Relaxed surfaces of AgGaSe2 (I-42d)

Miller indices refer to the conventional cell with roughly a = 6.0 Å, c = 10.9 Å. A slab's termination, or an adsorbate's site, needn't be the most stable one. Unless it was free, the lattice is the bulk crystal's, which may come from another functional.

A (110) slab (4 Ag, 4 Ga and 8 Se atoms), relaxed in RPBE with the first 8 atoms held:
16
Lattice="7.1601 0 0 -1.884 6.9077 0 0 0 21.1967" pbc="T T F"
Se 0.273 2.701 9.373
Ag 0 0 9.512
Ga 2.638 3.454 9.512
Se 2.742 5.934 9.651
Se 3.684 2.48 11.546
Ga 3.58 0 11.685
Ag -0.942 3.454 11.685
Se -0.669 6.155 11.824
Se -1.029 6.083 6.999
Se 3.801 2.831 7.444
Ag 3.085 0.215 7.808
Ga 5.927 3.962 7.932
Ga 6.869 0.508 13.265
Ag 2.143 3.669 13.388
Se 2.859 6.285 13.753
Se -0.087 2.629 14.198

A (110) slab with O added as an adsorbate (4 Ag, 4 Ga, 1 O and 8 Se atoms), relaxed in RPBE with the first 8 atoms held:
17
Lattice="7.1601 0 0 -1.884 6.9077 0 0 0 21.1967" pbc="T T F"
Se -1.029 6.083 5.749
Se 3.801 2.831 6.194
Ag 3.085 0.215 6.558
Ga 5.927 3.962 6.682
Se 0.273 2.701 8.123
Ag 0 0 8.262
Ga 2.638 3.454 8.262
Se 2.742 5.934 8.401
Se 3.613 2.455 10.323
Ga 1.64 6.856 10.413
Se -0.666 6.001 10.486
Ag 6.287 3.109 10.648
Ag 1.824 3.462 12.031
Ga 0.002 0.245 12.2
O 4.142 5.745 12.612
Se 2.33 6.009 12.646
Se -0.226 2.329 13.143

A (110) slab with O added as an adsorbate (4 Ag, 4 Ga, 1 O and 8 Se atoms), relaxed in RPBE with the first 8 atoms held:
17
Lattice="7.1601 0 0 -1.884 6.9077 0 0 0 21.1967" pbc="T T F"
Se -1.029 6.083 5.749
Se 3.801 2.831 6.194
Ag 3.085 0.215 6.558
Ga 5.927 3.962 6.682
Se 0.273 2.701 8.123
Ag 0 0 8.262
Ga 2.638 3.454 8.262
Se 2.742 5.934 8.401
Se 3.722 2.447 10.232
Ga 1.64 6.872 10.421
Se -0.66 5.904 10.524
Ag -0.67 2.972 10.791
Ga 6.924 0.357 11.905
Ag 2.906 3.953 12.217
Se 2.812 6.487 12.541
Se 0.087 2.292 13.318
O 1.763 2.58 13.615

A (110) slab with CO added as an adsorbate (4 Ag, 1 C, 4 Ga, 1 O and 8 Se atoms), relaxed in RPBE with the first 8 atoms held:
18
Lattice="7.1601 0 0 -1.884 6.9077 0 0 0 21.1967" pbc="T T F"
Se -1.029 6.083 5.749
Se 3.801 2.831 6.194
Ag 3.085 0.215 6.558
Ga 5.927 3.962 6.682
Se 0.273 2.701 8.123
Ag 0 0 8.262
Ga 2.638 3.454 8.262
Se 2.742 5.934 8.401
Se 3.689 2.47 10.288
Ga 1.691 6.891 10.438
Ag -0.8 3.166 10.633
Se -0.659 6.038 10.557
Ga 6.917 0.434 11.984
Se 2.899 6.281 12.48
Ag 2.641 3.322 12.654
Se 0.128 2.5 13.017
C 3.708 3.076 14.526
O 3.89 2.93 15.645

A (110) slab (4 Ag, 4 Ga and 8 Se atoms), relaxed in RPBE with the first 8 atoms held:
16
Lattice="7.1601 0 0 -1.884 6.9077 0 0 0 21.1967" pbc="T T F"
Se -1.029 6.083 5.749
Se 3.801 2.831 6.194
Ag 3.085 0.215 6.558
Ga 5.927 3.962 6.682
Se 0.273 2.701 8.123
Ag 0 0 8.262
Ga 2.638 3.454 8.262
Se 2.742 5.934 8.401
Se 3.724 2.479 10.272
Ga 1.679 6.9 10.437
Se -0.672 6.044 10.556
Ag -0.753 3.175 10.693
Ga 6.904 0.413 12.014
Ag 2.178 3.648 12.115
Se 2.851 6.27 12.504
Se 0.075 2.458 13.111
